Relaxed surfaces of FeMn2AlGa2 (Cmmm)

Miller indices refer to the conventional cell with roughly a = 3.9 Å, b = 11.5 Å, c = 3.7 Å. A slab's termination, or an adsorbate's site, needn't be the most stable one. Unless it was free, the lattice is the bulk crystal's, which may come from another functional.

A (131) slab with H added as an adsorbate (8 Al, 8 Fe, 16 Ga, 1 H and 16 Mn atoms, net moment 0.1 μB), relaxed in r2SCAN with the first 24 atoms held:
49
Lattice="8.1405 0 0 -2.7719 9.1703 0 0 0 20.89" pbc="T T F"
Ga 1.355 3.646 5.746
Ga 4.137 3.637 5.742
Ga -1.319 8.222 5.742
Ga 4.039 8.231 5.746
Mn -0.001 1.346 5.818
Al 6.785 3.665 5.77
Mn 2.683 5.931 5.818
Al 1.329 8.25 5.77
Mn 2.777 1.35 5.926
Mn 5.462 5.936 5.926
Fe 5.468 1.332 6.045
Fe 0.012 5.917 6.045
Ga 1.411 2.073 8.086
Al 4.111 2.088 8.095
Ga 6.829 2.094 8.069
Mn 2.774 4.337 8.128
Fe 5.464 4.342 8.118
Mn 0.006 4.388 8.11
Al -1.345 6.673 8.095
Ga 1.373 6.68 8.069
Ga 4.095 6.658 8.086
Mn -2.682 8.922 8.128
Fe 0.008 8.927 8.118
Mn 2.691 8.973 8.11
Al 1.434 0.427 10.294
Ga 4.13 0.449 10.316
Ga 6.871 0.427 10.342
Mn 0.087 2.709 10.296
Fe 2.753 2.754 10.284
Mn 5.452 2.761 10.259
Ga -1.318 5.019 10.299
Ga 1.405 5.021 10.296
Al 4.112 5.007 10.296
Mn 0.001 7.344 10.257
Mn 2.771 7.3 10.285
Fe 5.452 7.325 10.253
Fe 0.116 1.205 12.399
Fe 2.768 5.774 12.359
Mn 5.453 5.751 12.449
Mn 2.771 1.164 12.461
Mn 5.562 1.174 12.572
Al 1.456 3.483 12.595
Ga 4.108 3.467 12.636
Ga 6.875 3.469 12.628
Mn 0.1 5.761 12.564
Ga -1.355 8.015 12.612
Al 4.144 8.027 12.61
Ga 1.426 8.052 12.644
H 1.393 1.807 13.453

A (131) slab (8 Al, 8 Fe, 16 Ga and 16 Mn atoms), relaxed in r2SCAN with the first 24 atoms held:
48
Lattice="8.1405 0 0 -2.7719 9.1703 0 0 0 20.89" pbc="T T F"
Ga 1.355 3.646 5.746
Ga 4.137 3.637 5.742
Ga -1.319 8.222 5.742
Ga 4.039 8.231 5.746
Mn -0.001 1.346 5.818
Al 6.785 3.665 5.77
Mn 2.683 5.931 5.818
Al 1.329 8.25 5.77
Mn 2.777 1.35 5.926
Mn 5.462 5.936 5.926
Fe 5.468 1.332 6.045
Fe 0.012 5.917 6.045
Ga 1.411 2.073 8.086
Al 4.111 2.088 8.095
Ga 6.829 2.094 8.069
Mn 2.774 4.337 8.128
Fe 5.464 4.342 8.118
Mn 0.006 4.388 8.11
Al -1.345 6.673 8.095
Ga 1.373 6.68 8.069
Ga 4.095 6.658 8.086
Mn -2.682 8.922 8.128
Fe 0.008 8.927 8.118
Mn 2.691 8.973 8.11
Al 1.429 0.424 10.297
Ga 4.133 0.443 10.303
Ga 6.86 0.421 10.326
Mn 0.081 2.712 10.284
Fe 2.759 2.752 10.273
Mn 5.454 2.761 10.262
Ga -1.323 5.024 10.302
Ga 1.401 5.008 10.319
Al 4.113 5.007 10.296
Mn -0.002 7.347 10.261
Mn 2.77 7.298 10.283
Fe 5.447 7.334 10.258
Fe 0.082 1.193 12.361
Fe 2.759 5.77 12.351
Mn 2.77 1.166 12.462
Mn 5.453 5.755 12.453
Mn 5.547 1.168 12.564
Al 1.452 3.443 12.621
Ga 4.097 3.467 12.646
Ga 6.871 3.459 12.643
Mn 0.088 5.755 12.569
Ga 1.418 8.038 12.646
Al 4.133 8.023 12.616
Ga -1.365 8.05 12.64
